Relaxed structures: Fm-3m Pt(100) on Fm-3m Ba2MgWO6(100)

4 cells of Pt(100) on 1 of Ba2MgWO6(100), with [01-1] along [011]; the film is strained by +2.6% and +2.6% in the plane and −4.4% along its normal. The learned potential PET-MAD placed the film on the substrate, for up to three pairs of terminations. DFT then relaxed up to 6 Å on each side of the interface, with the rest of the substrate held and the rest of the film rigid, and the same atoms of each slab alone.

The interface (Ba10Mg5O30Pt24W5), relaxed in r2SCAN+rVV10:
74
Lattice="5.7104 0 0 0 5.7104 0 0 0 43.2" pbc="T T F"
O 5.702 5.709 6.71
Ba 2.865 0.004 6.894
Ba 0.002 2.854 6.893
O 2.856 2.852 6.922
Mg 0 0 8.754
O 1.496 1.495 8.848
O 4.215 1.493 8.85
O 1.496 4.214 8.847
O 4.217 4.213 8.846
W 2.856 2.856 8.853
O 2.856 2.855 10.785
Ba 2.857 0.002 10.881
Ba 0 2.856 10.881
O 0.001 5.708 10.974
W 0 0 12.895
O 1.365 1.365 12.895
O 4.346 1.365 12.895
Mg 2.855 2.855 12.895
O 1.365 4.346 12.895
O 4.346 4.346 12.895
O 0 0 14.826
Ba 2.855 0 14.914
Ba 0 2.855 14.914
O 2.855 2.855 15.003
Mg 0 0 16.933
O 1.49 1.49 16.933
O 4.22 1.49 16.933
W 2.855 2.855 16.933
O 1.49 4.22 16.933
O 4.22 4.22 16.933
O 2.855 2.855 18.863
O 0 0 19.041
Ba 2.855 0 18.952
Ba 0 2.855 18.952
W -0.001 0.001 20.966
O 1.364 1.364 20.973
O 4.346 1.365 20.973
Mg 2.854 2.856 20.985
O 1.363 4.347 20.975
O 4.346 4.347 20.974
O 5.709 0.002 22.891
Ba 2.854 0 23.005
Ba 5.709 2.856 23.005
O 2.855 2.855 23.149
O 1.476 1.482 24.934
O 4.229 1.483 24.937
O 1.478 4.234 24.93
O 4.229 4.236 24.93
Mg 5.71 5.707 24.924
W 2.853 2.855 25.103
Pt 1.441 1.393 27.067
Pt 4.29 1.383 27.066
Pt 1.425 4.247 27.07
Pt 4.283 4.234 27.067
Pt 2.854 2.851 29.05
Pt 5.71 2.852 29.042
Pt 2.853 5.705 29.042
Pt 5.708 5.707 29.006
Pt 1.422 1.43 30.914
Pt 4.282 1.428 30.912
Pt 1.42 4.29 30.915
Pt 4.281 4.288 30.914
Pt 2.849 0.005 32.774
Pt 5.705 0.005 32.774
Pt 2.849 2.86 32.774
Pt 5.705 2.86 32.774
Pt 1.424 1.432 34.65
Pt 4.279 1.432 34.65
Pt 1.424 4.288 34.65
Pt 4.279 4.288 34.65
Pt 2.853 0.007 36.479
Pt 5.709 0.007 36.479
Pt 2.853 2.862 36.479
Pt 5.709 2.862 36.479

The strained slab of Fm-3m Pt(100) alone (Pt24), relaxed in r2SCAN+rVV10:
24
Lattice="5.7104 0 0 0 5.7104 0 0 0 22.4" pbc="T T F"
Pt 1.429 1.411 6.57
Pt 4.284 1.411 6.57
Pt 1.429 4.267 6.57
Pt 4.284 4.267 6.57
Pt 0.001 2.839 8.409
Pt 2.856 2.839 8.409
Pt 0.001 5.694 8.409
Pt 2.856 5.694 8.409
Pt 1.428 1.411 10.271
Pt 4.283 1.411 10.271
Pt 1.428 4.266 10.271
Pt 4.283 4.266 10.271
Pt 0 2.838 12.139
Pt 2.855 2.838 12.139
Pt 0 5.694 12.139
Pt 2.855 5.694 12.139
Pt 1.43 1.411 14.015
Pt 4.285 1.411 14.015
Pt 1.43 4.266 14.015
Pt 4.285 4.266 14.015
Pt 0.004 2.84 15.844
Pt 2.859 2.84 15.844
Pt 0.004 5.695 15.844
Pt 2.859 5.695 15.844

The interface (Ba10Mg5O30Pt24W5), relaxed in r2SCAN+rVV10:
74
Lattice="5.7104 0 0 0 5.7104 0 0 0 44.8" pbc="T T F"
O 1.333 1.329 7.225
O 4.382 1.331 7.233
Mg 2.857 2.856 7.244
O 1.334 4.377 7.231
O 4.381 4.378 7.23
W 0.002 5.709 7.406
Ba 2.858 0.002 9.186
Ba 0.002 2.855 9.188
O 0.004 5.709 9.236
O 2.855 2.853 9.328
O 1.493 1.492 11.27
O 4.216 1.49 11.271
W 2.855 2.855 11.263
O 1.493 4.217 11.27
O 4.219 4.215 11.268
Mg 5.71 5.71 11.318
O 2.855 2.855 13.199
Ba 2.855 0 13.288
Ba 0 2.855 13.288
O 0 0 13.377
W 0 0 15.307
O 1.365 1.365 15.307
O 4.346 1.365 15.307
Mg 2.855 2.855 15.307
O 1.365 4.346 15.307
O 4.346 4.346 15.307
O 0 0 17.237
Ba 2.855 0 17.326
Ba 0 2.855 17.326
O 2.855 2.855 17.415
Mg 0 0 19.345
O 1.49 1.49 19.345
O 4.22 1.49 19.345
W 2.855 2.855 19.345
O 1.49 4.22 19.345
O 4.22 4.22 19.345
O 2.855 2.855 21.272
Ba 2.855 0 21.363
Ba 0 2.857 21.364
O 0 5.709 21.458
W 5.71 0.001 23.403
O 1.373 1.373 23.397
O 4.337 1.374 23.397
Mg 2.855 2.854 23.37
O 1.373 4.336 23.399
O 4.335 4.337 23.399
O 5.71 0 25.273
Ba 2.854 0.001 25.389
Ba 5.709 2.858 25.39
O 2.856 2.84 25.824
Pt 2.859 2.823 27.892
Pt 0.004 5.661 28.293
Pt 0.004 2.807 28.365
Pt 2.859 5.66 28.365
Pt 1.461 1.407 30.125
Pt 4.258 1.407 30.124
Pt 1.46 4.205 30.129
Pt 4.259 4.205 30.128
Pt 0.003 2.804 31.993
Pt 2.858 2.805 32.012
Pt 0.003 5.661 32.006
Pt 2.859 5.66 31.993
Pt 1.431 1.378 33.863
Pt 4.286 1.378 33.863
Pt 1.431 4.233 33.863
Pt 4.286 4.233 33.863
Pt 0.005 2.805 35.74
Pt 2.861 2.805 35.74
Pt 0.005 5.66 35.74
Pt 2.861 5.66 35.74
Pt 1.435 1.379 37.569
Pt 4.29 1.379 37.569
Pt 1.435 4.235 37.569
Pt 4.29 4.235 37.569

The interface (Ba10Mg5O30Pt24W5), relaxed in r2SCAN+rVV10:
74
Lattice="5.7104 0 0 0 5.7104 0 0 0 44.8" pbc="T T F"
O 2.858 2.857 6.513
Ba 5.708 2.857 6.648
W 2.856 2.855 8.339
O 1.432 1.504 8.403
O 4.282 1.503 8.405
O 1.432 4.206 8.405
O 4.281 4.206 8.404
Mg 0.001 0 8.633
O 2.857 2.855 10.327
Ba 2.855 0 10.402
Ba 0 2.856 10.489
O 0 5.708 10.593
W 0 0 12.508
O 1.365 1.365 12.508
O 4.346 1.365 12.508
Mg 2.855 2.855 12.508
O 1.365 4.346 12.508
O 4.346 4.346 12.508
O 0 0 14.438
Ba 2.855 0 14.527
Ba 0 2.855 14.527
O 2.855 2.855 14.615
Mg 0 0 16.546
O 1.49 1.49 16.546
O 4.22 1.49 16.546
W 2.855 2.855 16.546
O 1.49 4.22 16.546
O 4.22 4.22 16.546
O 2.855 2.855 18.476
Ba 2.855 0 18.564
Ba 0 2.855 18.564
O 0 0 18.653
W 0 0 20.583
O 1.365 1.365 20.583
O 4.346 1.365 20.583
Mg 2.855 2.855 20.583
O 1.365 4.346 20.583
O 4.346 4.346 20.583
O 0 0.006 22.504
Ba 0 2.855 22.592
Ba 2.855 0.009 22.697
O 2.855 2.866 22.766
Mg 0 5.698 24.479
O 1.449 4.204 24.634
O 4.261 4.204 24.634
O 1.471 1.501 24.66
O 4.239 1.501 24.66
W 2.855 2.873 24.7
Ba 0 2.786 26.399
O 2.855 2.953 26.632
Pt 2.855 3.378 28.661
Pt 2.855 0.489 28.971
Pt 5.71 0.486 29.049
Pt 5.71 3.411 29.182
Pt 1.472 1.929 30.842
Pt 4.236 1.929 30.842
Pt 1.496 4.768 30.86
Pt 4.213 4.768 30.86
Pt 2.854 0.494 32.731
Pt 5.709 0.496 32.724
Pt 2.854 3.34 32.749
Pt 5.709 3.355 32.695
Pt 1.426 1.925 34.588
Pt 4.282 1.925 34.588
Pt 1.426 4.781 34.588
Pt 4.282 4.781 34.588
Pt 0.001 0.498 36.464
Pt 2.856 0.498 36.464
Pt 0.001 3.353 36.464
Pt 2.856 3.353 36.464
Pt 1.43 1.927 38.293
Pt 4.286 1.927 38.293
Pt 1.43 4.782 38.293
Pt 4.286 4.782 38.293
